Relaxed structures from a DFT study of interstitial H near the interface of amorphous Al2O3 on amorphous InGa3Zn2O8

They can include metastable forms and reference structures, such as a clean host or a free molecule. Learned potentials proposed many of the starting structures, and made any amorphous part.

A periodic cell (Al104Ga60HIn20O316Zn40, net moment 1 μB), relaxed in HSE06:
541
Lattice="11 11 0 -11 11 0 0 0 25.3497" pbc="T T T"
Ga -2.643 3.913 0.201
O -3.166 9.349 0.216
O 7.834 9.359 0.221
Ga -2.659 14.901 0.207
O 0.269 9.881 0.255
O 0.259 20.881 0.274
In 2.519 3.886 0.401
In 2.526 14.877 0.359
O -5.413 7.163 0.686
O 5.581 7.188 0.68
Zn -3.531 11.288 0.694
Zn 7.465 11.297 0.684
Zn -7.421 11.665 0.676
Zn 3.574 11.689 0.678
Ga -1.439 9.071 0.9
Ga -5.462 16.243 0.941
Ga -1.45 20.087 0.919
Ga 3.445 7.321 0.981
Ga 5.523 16.223 0.952
Ga 3.422 18.303 0.985
O 3.679 5.448 1.13
O -2.071 5.47 1.122
O 3.661 16.438 1.107
In -0.042 6.181 1.221
O 1.505 7.698 1.165
O -5.219 14.175 1.206
O 5.749 14.174 1.187
O -2.127 16.466 1.168
In -0.097 17.178 1.216
O 1.48 18.686 1.197
O -2.031 2.837 1.581
Zn -0.085 2.869 1.618
O -1.994 13.836 1.564
Zn -0.049 13.868 1.621
O 0.323 0.982 1.715
O 0.339 11.979 1.692
O -8.045 13.291 1.673
O 2.913 13.315 1.686
O -7.734 10.105 1.759
O 3.269 10.131 1.756
Zn -9.576 9.672 1.876
Zn 1.434 9.658 1.863
O -2.046 10.513 2.129
O 8.945 10.532 2.144
O -4.738 11.347 2.232
O 6.245 11.356 2.207
O 0.711 4.466 2.313
O -1.156 7.788 2.303
O -1.175 18.791 2.321
O 0.606 15.506 2.389
Ga -4.972 13.102 2.645
Ga 6.007 13.107 2.617
Zn -2.727 6.39 2.734
O -5.043 5.497 2.787
O -7.086 7.778 2.751
O 3.916 7.815 2.76
O -5.026 16.534 2.776
Zn -2.776 17.388 2.786
O -3.778 7.963 3.108
O 7.217 7.999 3.145
Ga -0.713 11.359 3.069
Ga 10.253 11.404 3.104
Zn -2.284 14.693 3.217
Zn -2.316 3.652 3.26
Ga -5.412 7.266 3.372
Ga 5.58 7.29 3.38
Ga -7.15 9.855 3.466
Ga 3.825 9.885 3.469
In -3.732 9.967 3.468
In 7.254 10.013 3.481
Ga -8.185 13.005 3.458
Ga 2.777 13.034 3.474
O 0.361 9.825 3.564
O 0.333 20.851 3.58
Zn -6.312 15.576 3.823
O 0.909 6.729 3.856
Ga -0.324 8.075 3.938
O -6.37 13.525 3.877
O -3.689 13.494 3.901
O 7.255 13.455 3.926
O 4.607 13.553 3.857
Zn 4.725 15.601 3.926
Ga -0.373 19.121 3.949
Ga 1.207 4.813 4.045
O 0.845 17.756 4.041
Ga 1.163 15.829 4.098
O -8.101 11.348 4.156
O 2.842 11.369 4.152
O -1.007 12.762 4.242
O -1.028 1.835 4.271
O -2.32 5.228 4.273
Zn 2.762 7.131 4.291
O -2.338 16.213 4.336
Zn 2.756 18.099 4.261
O -5.592 9.641 4.402
O 5.389 9.738 4.409
O 1.726 2.932 4.571
O 3.029 5.203 4.586
O 1.659 13.935 4.605
O 3.001 16.177 4.587
O -8.074 8.872 4.985
O 2.925 8.911 5.02
O -2.445 10.637 4.976
O 8.589 10.68 4.964
Zn -9.426 10.299 5.056
Zn 1.562 10.331 5.101
Ga -2.73 12.487 5.135
O -5.916 7.108 5.183
O 5.096 7.199 5.196
Ga 8.271 12.528 5.205
O -5.232 15.292 5.495
O -0.962 8.028 5.629
Ga -5.623 13.49 5.648
Ga 5.438 13.464 5.554
O 5.884 15.258 5.619
O -1.031 19.106 5.651
O 0.468 4.698 5.782
Zn -0.265 13.807 5.792
Zn -0.256 2.845 5.865
O 0.408 15.704 5.851
Ga -6.462 8.739 5.984
Ga 4.568 8.835 5.984
O -4.431 12.136 6.026
O 6.591 12.146 6.076
In -3.287 15.73 6.146
In -3.179 4.951 6.171
O -2.214 13.806 6.426
Zn -0.16 17.474 6.443
O -2.265 2.858 6.489
In 2.408 3.953 6.486
Zn 4.914 5.844 6.513
In 2.356 14.863 6.524
Zn 4.789 16.785 6.54
Zn -0.25 6.344 6.586
In -1.873 9.558 6.721
In 9.049 9.621 6.743
O 0.606 10.3 6.717
O 4.007 13.47 6.733
O -10.041 10.555 6.793
O -7.093 13.309 6.789
O -6.526 10.362 6.975
O 4.494 10.434 7.007
O -3.894 9.142 7.25
Ga -4.742 10.755 7.23
O 7.072 9.207 7.28
Zn -8.692 11.894 7.33
O 1.055 2.486 7.411
O -1.829 5.733 7.446
Ga 6.257 10.845 7.369
O 1.341 7.067 7.492
O 0.908 13.463 7.458
O -1.802 16.614 7.463
O 1.234 18.272 7.488
O 3.602 5.099 7.669
O -4.669 5.866 7.727
O 3.381 16.178 7.668
O -4.445 16.992 7.653
O -6.718 7.986 7.788
O 4.27 8.037 7.805
Ga 0.882 8.76 7.798
Zn 1.515 11.614 7.783
Ga 0.955 20.015 7.828
O -4.611 14.324 7.919
O -1.998 11.252 8.071
O 8.917 11.313 8.061
Ga 4.441 12.954 8.431
In -2.971 13.098 8.387
O -0.86 8.84 8.487
Ga -6.223 13.079 8.493
In 8.112 13.224 8.499
O -0.82 20.054 8.519
Zn 2.799 17.79 8.635
Zn 2.941 6.667 8.657
Ga 3.875 9.778 8.704
O -4.784 11.883 8.724
O 6.133 12.209 8.673
In -4.773 7.751 8.805
In 6.218 7.826 8.823
Ga -7.029 9.771 8.752
O 2.052 9.544 8.937
O 3.158 11.773 8.906
O -7.576 11.787 8.954
O -8.808 9.435 9.063
Ga -5.177 15.765 9.059
Ga 0.487 2.66 9.188
Zn -2.037 5.114 9.245
Ga 0.303 13.775 9.222
Ga 5.683 15.788 9.164
O -3.707 3.949 9.32
O -1.466 14.278 9.43
Zn -2.131 16.23 9.427
O -1.228 3.206 9.478
O 5.501 9.717 9.647
O 4.508 14.347 9.624
O 1.713 3.912 9.829
O -5.501 9.513 9.776
Ga -1.366 10.938 9.806
Ga 9.692 10.957 9.762
O 0.257 11.936 9.765
O -6.314 14.334 9.828
O 1.595 14.949 9.827
O 0.298 0.909 9.87
O 4.983 6.269 9.889
Ga -1.432 7.888 9.943
H -3.709 15.711 9.934
O -3.074 18.332 9.928
O -6.013 6.253 10.014
O -3.126 7.22 9.969
Ga -1.375 19.001 9.951
O -0.702 17.331 10.24
O -0.715 6.256 10.286
Zn -8.972 11.105 10.267
Zn 1.949 11.108 10.387
O 8.262 12.016 10.532
Zn -4.709 11.12 10.602
Zn 6.339 11.278 10.552
O -2.746 12.025 10.552
O 2.363 6.905 10.7
O 2.318 17.933 10.704
Ga 3.179 3.334 10.844
Ga 3.09 14.362 10.806
O -1.189 9.474 11.003
O -1.165 20.519 11.037
In 0.896 5.383 11.169
In 0.877 16.453 11.192
O 3.001 9.842 11.349
O -7.989 9.885 11.409
In -1.82 2.61 11.628
O -8.487 12.785 11.587
O 2.475 12.787 11.557
Ga 4.341 6.421 11.66
In -1.864 13.576 11.688
Ga 4.351 17.428 11.741
Zn -3.23 6.305 11.762
Zn -3.238 17.343 11.756
O -0.043 14.575 11.939
O 0.022 3.547 11.982
Ga 2.24 8.332 11.955
O 5.355 12.056 12.048
O 3.507 15.684 12.034
Ga 2.241 19.374 11.951
O 3.532 4.711 12.051
O -5.623 12.014 12.073
O -2.727 4.483 12.163
O -2.732 15.5 12.175
O 6.015 6.998 12.326
O -4.973 6.937 12.42
Zn 3.734 11.17 12.55
Zn -7.318 11.243 12.568
Ga 1.091 1.578 12.812
O -0.699 1.139 12.858
Ga -1.148 9.084 12.86
O -0.666 12.121 12.859
Ga 1.123 12.553 12.853
O -2.53 18.871 12.95
Ga -1.144 20.108 12.875
O 3.51 7.502 13.027
O -2.516 7.847 12.958
O 0.645 8.323 12.988
O 3.483 18.497 13.043
O 0.636 19.32 12.992
O 0.672 5.646 13.275
O 0.645 16.647 13.283
Ga -4.787 12.874 13.417
Ga 6.207 12.893 13.407
Ga -4.278 8.252 13.542
Ga 6.702 8.272 13.516
O 2.022 11.084 13.54
O -9.036 11.107 13.555
O -2.942 13.126 13.618
O 8.044 13.144 13.618
O 6.009 14.704 13.648
Al 0.082 4.064 13.693
O -4.974 14.687 13.661
Al 0.049 15.059 13.662
Al -3.143 4.094 13.834
Zn 4.16 4.197 13.767
O -4.406 10.045 13.795
O 6.546 10.063 13.777
Al -3.151 15.106 13.847
Zn 4.142 15.187 13.763
O 1.302 2.866 14.089
O 1.289 13.885 14.072
Al 0.739 7.052 14.274
Al 0.729 18.059 14.279
O -1.259 10.028 14.434
O 9.734 10.039 14.45
O -1.421 4.051 14.61
Ga -1.524 11.95 14.602
Ga 9.466 11.97 14.59
O -1.432 15.038 14.607
O -3.474 5.609 14.796
O -3.476 16.624 14.792
Al -7.245 7.514 14.873
Al 3.767 7.511 14.853
O 4.242 5.724 15.046
O 4.231 16.721 15.041
O -5.196 7.624 15.112
O 5.807 7.628 15.092
O -7.602 9.324 15.114
O 3.409 9.316 15.111
O -5.451 12.377 15.122
O 5.528 12.384 15.105
Al -8.96 10.499 15.173
Al 2.056 10.49 15.179
O 2.116 6.791 15.283
O -0.64 7.289 15.309
Al -4.495 10.853 15.325
Al 6.491 10.867 15.314
O 2.102 17.788 15.289
O -0.649 18.295 15.315
O 3.339 3.447 15.496
O 3.321 14.447 15.496
Al -5.09 5.801 15.627
Al -5.087 16.808 15.638
Al -2.195 6.498 15.732
Al -2.207 17.512 15.746
O -0.429 1.916 15.907
Al 1.482 2.524 15.854
Al 2.593 5.131 15.896
Al -1.003 8.998 15.939
O -2.9 11.386 15.911
O 8.084 11.4 15.899
O -0.423 12.915 15.898
Al 1.48 13.535 15.851
Al 2.584 16.134 15.899
O 0.717 9.668 16.044
O 2.329 11.988 16.047
Al -1.004 20.008 15.95
O 0.901 4.29 16.136
O -2.68 8.221 16.101
O -8.662 11.981 16.065
O 0.89 15.289 16.143
O -2.683 19.236 16.106
O 0.717 20.667 16.053
Al -6.169 13.713 16.171
Al 4.822 13.715 16.165
Al -1.109 3.583 16.403
Al -1.102 14.585 16.402
O -5.214 9.814 16.526
O 5.785 9.82 16.518
O -5.12 15.135 16.476
O 5.871 15.133 16.472
Al -4.354 8.224 16.739
Al 6.645 8.235 16.737
Al -6.882 9.382 16.748
Al 4.122 9.376 16.751
O -1.943 5.194 16.935
O -1.944 16.192 16.931
O -2.827 2.886 16.953
O -6.905 7.665 17
O 4.115 7.663 17.01
O -2.822 13.879 16.951
O -4.247 6.381 17.177
O -4.237 17.391 17.172
Al -3.61 4.43 17.358
Al -3.602 15.421 17.361
Al -2.936 12.222 17.48
Al 8.061 12.225 17.473
O 2.725 5.321 17.635
O 2.951 10.22 17.63
O 2.719 16.322 17.638
O -8.041 10.215 17.655
O -6.593 12.961 17.668
O 4.401 12.958 17.659
O 1.636 2.54 17.82
Al 1.205 9.632 17.78
O 1.634 13.54 17.817
Al 1.211 20.632 17.785
Al -8.223 12.043 17.929
Al 2.772 12.044 17.924
O -0.718 9.12 18.106
O -0.721 20.12 18.109
O -0.603 3.473 18.223
Al 1.261 4.357 18.228
Al 2.958 6.993 18.157
O 1.496 7.97 18.237
O -0.605 14.471 18.226
Al 1.257 15.357 18.232
Al 2.953 17.994 18.16
O 1.491 18.969 18.245
O -4.364 11.624 18.331
O 6.634 11.626 18.327
O -4.069 8.542 18.467
O 6.93 8.546 18.467
O -1.541 11.821 18.487
O 9.458 11.824 18.48
Al 0.022 1.815 18.557
O 0.208 5.75 18.569
O -10.024 11.207 18.608
O 0.979 11.208 18.603
Al 0.021 12.815 18.56
O 0.203 16.75 18.575
Al -3.659 6.839 18.934
Al -3.659 17.843 18.932
Al -1.437 5.071 18.953
Al -0.156 7.444 18.952
Al -1.44 16.07 18.961
Al -0.159 18.446 18.957
O -3.404 4.792 19.08
O -1.915 6.875 19.089
O -3.402 15.79 19.08
O -1.917 17.874 19.092
Al -5.762 12.559 19.212
Al 5.237 12.558 19.204
Al -1.444 10.252 19.34
Al 9.559 10.259 19.339
Al -4.526 10.069 19.39
Al 6.473 10.071 19.389
O 4.812 9.365 19.635
O -6.183 9.363 19.652
O -7.492 11.939 19.67
O 3.507 11.937 19.661
O 3.558 6.821 19.786
O 3.558 17.823 19.788
O 1.952 4.267 20.033
O 1.946 15.268 20.035
O -4.945 6.449 20.096
O 6.052 6.446 20.088
O -4.943 13.918 20.131
O 6.058 13.915 20.125
O -2.939 10.078 20.221
O 8.063 10.088 20.217
O 0.555 1.891 20.275
O 0.553 12.89 20.275
Al -9.934 11.148 20.49
Al 1.066 11.147 20.487
Al -4.771 15.706 20.516
Al 6.234 15.705 20.513
Al -6.003 7.84 20.643
Al 4.996 7.842 20.629
O -8.809 9.747 20.597
O 2.19 9.747 20.587
O -5.175 11.471 20.625
O 5.822 11.467 20.618
O -1.13 4.709 20.675
O 0.28 7.495 20.671
Al -7.135 10.471 20.675
Al 3.865 10.47 20.667
O -1.133 15.707 20.683
O 0.278 18.497 20.677
Al 3.021 5.491 20.791
O -0.475 10.316 20.777
Al 3.02 16.492 20.79
O -0.475 21.317 20.78
Al 1.398 3.058 21.213
Al 1.393 14.06 21.214
O 4.446 4.593 21.376
O 4.447 15.592 21.364
Al 0.14 5.824 21.524
Al 1.821 8.146 21.521
Al -4.343 12.83 21.479
Al 6.667 12.823 21.469
Al 0.139 16.826 21.529
Al 1.817 19.146 21.53
O -4.663 8.601 21.609
O 6.341 8.605 21.586
O 1.899 6.254 21.914
O -7.325 8.219 21.889
O 3.681 8.225 21.877
Al -3.3 9.574 21.884
Al 7.699 9.581 21.878
O 1.897 17.252 21.917
O -3.736 4.873 22.027
O -2.67 13.344 21.982
O 8.337 13.346 21.97
O -3.736 15.877 22.027
Al -2.045 4.221 22.137
Al -2.052 15.216 22.141
O -8.242 13.446 22.239
O 2.758 13.444 22.227
O -9.911 11.379 22.288
O 1.089 11.378 22.285
O 0.513 3.998 22.38
O 0.513 14.999 22.387
O -6.998 10.944 22.478
O 4.003 10.946 22.468
Al -0.29 10.158 22.588
Al -6.793 14.38 22.646
Al 4.212 14.373 22.624
Al -0.291 21.163 22.591
O -1.82 9.047 22.715
O -1.824 20.054 22.717
O -1.129 6.026 22.762
O 7.196 11.098 22.848
O -5.304 13.445 22.844
O 5.701 13.44 22.831
O -1.124 17.035 22.769
O -3.807 11.087 22.86
O 0.898 8.809 23.028
Al -8.44 11.824 23.036
Al 2.563 11.824 23.027
O 0.888 19.807 23.042
Al -4.365 5.759 23.434
O -5.931 6.392 23.408
O 5.075 6.403 23.404
Al -4.362 16.766 23.432
Al -1.683 7.462 23.534
Al -6.729 7.906 23.486
Al 4.282 7.92 23.472
Al -5.542 10.8 23.513
Al 5.46 10.817 23.504
Al -2.488 12.345 23.462
Al 8.521 12.359 23.457
Al -1.684 18.471 23.534
O -1.677 3.763 23.928
O -0.982 11.468 23.867
O 10.018 11.468 23.872
O -1.686 14.78 23.936
Al 0.089 3.968 24.048
O -3.354 7.099 24.024
O -3.354 18.106 24.025
O -5.563 9.14 24.142
O 5.452 9.154 24.122
Al 0.077 14.971 24.051
O -6.908 14.465 24.41
O 4.096 14.466 24.386
O 2.959 8.019 24.634
O 2.939 19.003 24.646
O -8.85 11.542 24.693
O 2.159 11.554 24.685
O -4.324 4.569 24.818
Al 1.123 8.374 24.765
Al -5.251 13.585 24.768
Al 5.757 13.592 24.75
O -4.328 15.579 24.818
Al 1.108 19.371 24.783
O -5.819 11.843 24.914
O 5.174 11.856 24.905
O -3.429 12.908 24.864
O 7.571 12.909 24.857
O 0.562 2.586 25.043
O 0.965 5.144 25.004
O -0.672 7.694 24.977
Al -4.37 8.175 25.042
Al 6.632 8.19 25.035
O 0.574 13.59 25.034
O 0.941 16.14 25.031
O -0.688 18.696 24.991
Al 0.433 0.742 25.2
Al 0.439 11.739 25.187
